Relaxed structures from a DFT study of these cases:
- Fe (Im-3m)
- pseudomorphic Fe on Ir(100)

They can include metastable forms and reference structures, such as a clean host or a free molecule. Learned potentials proposed many of the starting structures, and made any amorphous part.

Whole layers (FeIr9, net moment 3.2 μB), relaxed in r2SCAN+rVV10 with the first 2 atoms held:
10
Lattice="2.7111 0 0 0 2.7111 0 0 0 37.3" pbc="T T F"
Ir 0 0 2
Ir 1.355 1.355 3.917
Ir 0 0 5.829
Ir 1.355 1.355 7.758
Ir 0 0 9.668
Ir 1.355 1.355 11.582
Ir 0 0 13.509
Ir 1.355 1.355 15.418
Ir 0 0 17.327
Fe 1.355 1.355 19.121

Whole layers (FeIr9, net moment 2.8 μB), relaxed in PBEsol with the first 2 atoms held:
10
Lattice="2.7085 0 0 0 2.7085 0 0 0 37.2649" pbc="T T F"
Ir 0 0 1.998
Ir 1.354 1.354 3.913
Ir 0 0 5.821
Ir 1.354 1.354 7.748
Ir 0 0 9.658
Ir 1.354 1.354 11.568
Ir 0 0 13.492
Ir 1.354 1.354 15.395
Ir 0 0 17.325
Fe 1.354 1.354 19.019

Whole layers (FeIr9, net moment 2.9 μB), relaxed in rev-vdW-DF2 with the first 2 atoms held:
10
Lattice="2.7288 0 0 0 2.7288 0 0 0 37.5443" pbc="T T F"
Ir 0 0 2.013
Ir 1.364 1.364 3.943
Ir 0 0 5.865
Ir 1.364 1.364 7.807
Ir 0 0 9.73
Ir 1.364 1.364 11.655
Ir 0 0 13.594
Ir 1.364 1.364 15.512
Ir 0 0 17.454
Fe 1.364 1.364 19.176

Whole layers (FeIr9, net moment 3 μB), relaxed in RPBE with the first 2 atoms held:
10
Lattice="2.7481 0 0 0 2.7481 0 0 0 37.8099" pbc="T T F"
Ir 0 0 2.027
Ir 1.374 1.374 3.97
Ir 0 0 5.905
Ir 1.374 1.374 7.862
Ir 0 0 9.798
Ir 1.374 1.374 11.737
Ir 0 0 13.69
Ir 1.374 1.374 15.622
Ir 0 0 17.569
Fe 1.374 1.374 19.339

Whole layers (Fe2Ir9, net moment 6.2 μB), relaxed in r2SCAN+rVV10 with the first 2 atoms held:
11
Lattice="2.7111 0 0 0 2.7111 0 0 0 37.3" pbc="T T F"
Ir 0 0 2
Ir 1.355 1.355 3.917
Ir 0 0 5.828
Ir 1.356 1.356 7.757
Ir 0.001 0.001 9.667
Ir 1.357 1.357 11.58
Ir 0.001 0.001 13.506
Ir 1.357 1.357 15.416
Ir 0.001 0.001 17.332
Fe 1.357 1.357 19.101
Fe 0.001 0.001 20.649

Whole layers (Fe2Ir9, net moment 5 μB), relaxed in PBEsol with the first 2 atoms held:
11
Lattice="2.7085 0 0 0 2.7085 0 0 0 37.2649" pbc="T T F"
Ir 0 0 1.998
Ir 1.354 1.354 3.913
Ir 0 0 5.82
Ir 1.355 1.355 7.748
Ir 0.001 0.001 9.657
Ir 1.355 1.355 11.568
Ir 0.002 0.002 13.487
Ir 1.356 1.356 15.402
Ir 0 0 17.315
Fe 1.364 1.364 19.05
Fe 2.673 2.673 20.497

Whole layers (Fe2Ir9, net moment 5.2 μB), relaxed in rev-vdW-DF2 with the first 2 atoms held:
11
Lattice="2.7288 0 0 0 2.7288 0 0 0 37.5443" pbc="T T F"
Ir 0 0 2.013
Ir 1.364 1.364 3.943
Ir 0 0 5.865
Ir 1.365 1.365 7.808
Ir 0 0 9.733
Ir 1.365 1.365 11.658
Ir 0 0 13.594
Ir 1.365 1.365 15.523
Ir 0 0 17.449
Fe 1.365 1.365 19.209
Fe 0 0 20.684

Whole layers (Fe2Ir9, net moment 5.6 μB), relaxed in RPBE with the first 2 atoms held:
11
Lattice="2.7481 0 0 0 2.7481 0 0 0 37.8099" pbc="T T F"
Ir 0 0 2.027
Ir 1.374 1.374 3.97
Ir 2.747 2.747 5.905
Ir 1.372 1.372 7.862
Ir 2.745 2.745 9.799
Ir 1.371 1.371 11.738
Ir 2.744 2.744 13.688
Ir 1.369 1.369 15.629
Ir 2.744 2.744 17.563
Fe 1.369 1.369 19.37
Fe 0.081 0.081 20.934

Whole layers (Fe2Ir9, net moment 6.2 μB), relaxed in r2SCAN+rVV10 with the first 2 atoms held:
11
Lattice="2.7111 0 0 0 2.7111 0 0 0 37.3" pbc="T T F"
Ir 0 0 2
Ir 1.355 1.355 3.917
Ir 0 0 5.829
Ir 1.355 1.355 7.759
Ir 0 0 9.669
Ir 1.355 1.355 11.583
Ir 0 0 13.509
Ir 1.355 1.355 15.419
Ir 2.709 2.709 17.335
Fe 1.363 1.363 19.106
Fe 0.048 0.048 20.66

Whole layers (Fe3Ir9, net moment 8.8 μB), relaxed in r2SCAN+rVV10 with the first 2 atoms held:
12
Lattice="2.7111 0 0 0 2.7111 0 0 0 37.3" pbc="T T F"
Ir 0 0 2
Ir 1.355 1.355 3.917
Ir 0.001 0.001 5.827
Ir 1.357 1.357 7.757
Ir 0.002 0.002 9.666
Ir 1.358 1.358 11.579
Ir 0.003 0.003 13.505
Ir 1.359 1.359 15.411
Ir 0.003 0.003 17.337
Fe 1.359 1.359 19.077
Fe 0.003 0.003 20.659
Fe 1.359 1.359 22.205

Whole layers (Fe3Ir9, net moment 7.2 μB), relaxed in PBEsol with the first 2 atoms held:
12
Lattice="2.7085 0 0 0 2.7085 0 0 0 37.2649" pbc="T T F"
Ir 0 0 1.998
Ir 1.354 1.354 3.913
Ir 2.708 2.708 5.821
Ir 1.354 1.354 7.748
Ir 2.708 2.708 9.658
Ir 1.353 1.353 11.57
Ir 2.707 2.707 13.492
Ir 1.353 1.353 15.396
Ir 2.707 2.707 17.336
Fe 1.352 1.352 19.021
Fe 2.706 2.706 20.494
Fe 1.352 1.352 21.934

Whole layers (Fe3Ir9, net moment 7.5 μB), relaxed in rev-vdW-DF2 with the first 2 atoms held:
12
Lattice="2.7288 0 0 0 2.7288 0 0 0 37.5443" pbc="T T F"
Ir 0 0 2.013
Ir 1.364 1.364 3.943
Ir 0 0 5.864
Ir 1.365 1.365 7.806
Ir 0.001 0.001 9.731
Ir 1.365 1.365 11.657
Ir 0.001 0.001 13.593
Ir 1.365 1.365 15.513
Ir 0.001 0.001 17.462
Fe 1.366 1.366 19.172
Fe 0.002 0.002 20.672
Fe 1.366 1.366 22.141

Whole layers (Fe3Ir9, net moment 8.1 μB), relaxed in RPBE with the first 2 atoms held:
12
Lattice="2.7481 0 0 0 2.7481 0 0 0 37.8099" pbc="T T F"
Ir 0 0 2.027
Ir 1.374 1.374 3.97
Ir 0 0 5.905
Ir 1.374 1.374 7.862
Ir 0 0 9.798
Ir 1.374 1.374 11.738
Ir 0 0 13.689
Ir 1.374 1.374 15.623
Ir 0 0 17.575
Fe 1.374 1.374 19.336
Fe 0 0 20.919
Fe 1.374 1.374 22.452

Whole layers (FeIr9, net moment 3.7 μB), relaxed in r2SCAN+rVV10 with the first 2 atoms held:
10
Lattice="2.7111 0 0 0 2.7111 0 0 0 37.3" pbc="T T F"
Ir 0 0 2
Ir 1.355 1.355 3.917
Ir 0 0 5.829
Ir 1.355 1.355 7.757
Ir 0 0 9.669
Ir 1.355 1.355 11.587
Ir 0 0 13.505
Ir 1.355 1.355 15.401
Fe 0 0 17.259
Ir 1.355 1.355 18.929

Whole layers (FeIr9, net moment 2.2 μB), relaxed in PBEsol with the first 2 atoms held:
10
Lattice="2.7085 0 0 0 2.7085 0 0 0 37.2649" pbc="T T F"
Ir 0 0 1.998
Ir 1.354 1.354 3.913
Ir 0 0 5.821
Ir 1.354 1.354 7.748
Ir 0 0 9.659
Ir 1.354 1.354 11.573
Ir 0 0 13.484
Ir 1.354 1.354 15.396
Fe 0 0 17.185
Ir 1.354 1.354 18.801

Whole layers (FeIr9, net moment 2.3 μB), relaxed in rev-vdW-DF2 with the first 2 atoms held:
10
Lattice="2.7288 0 0 0 2.7288 0 0 0 37.5443" pbc="T T F"
Ir 0 0 2.013
Ir 1.364 1.364 3.943
Ir 0 0 5.864
Ir 1.364 1.364 7.804
Ir 0 0 9.728
Ir 1.364 1.364 11.656
Ir 0 0 13.582
Ir 1.364 1.364 15.506
Fe 0 0 17.314
Ir 1.364 1.364 18.953

Whole layers (FeIr9, net moment 2.7 μB), relaxed in RPBE with the first 2 atoms held:
10
Lattice="2.7481 0 0 0 2.7481 0 0 0 37.8099" pbc="T T F"
Ir 0 0 2.027
Ir 1.374 1.374 3.97
Ir 0 0 5.905
Ir 1.374 1.374 7.861
Ir 0 0 9.799
Ir 1.374 1.374 11.741
Ir 0 0 13.685
Ir 1.374 1.374 15.612
Fe 0 0 17.472
Ir 1.374 1.374 19.149
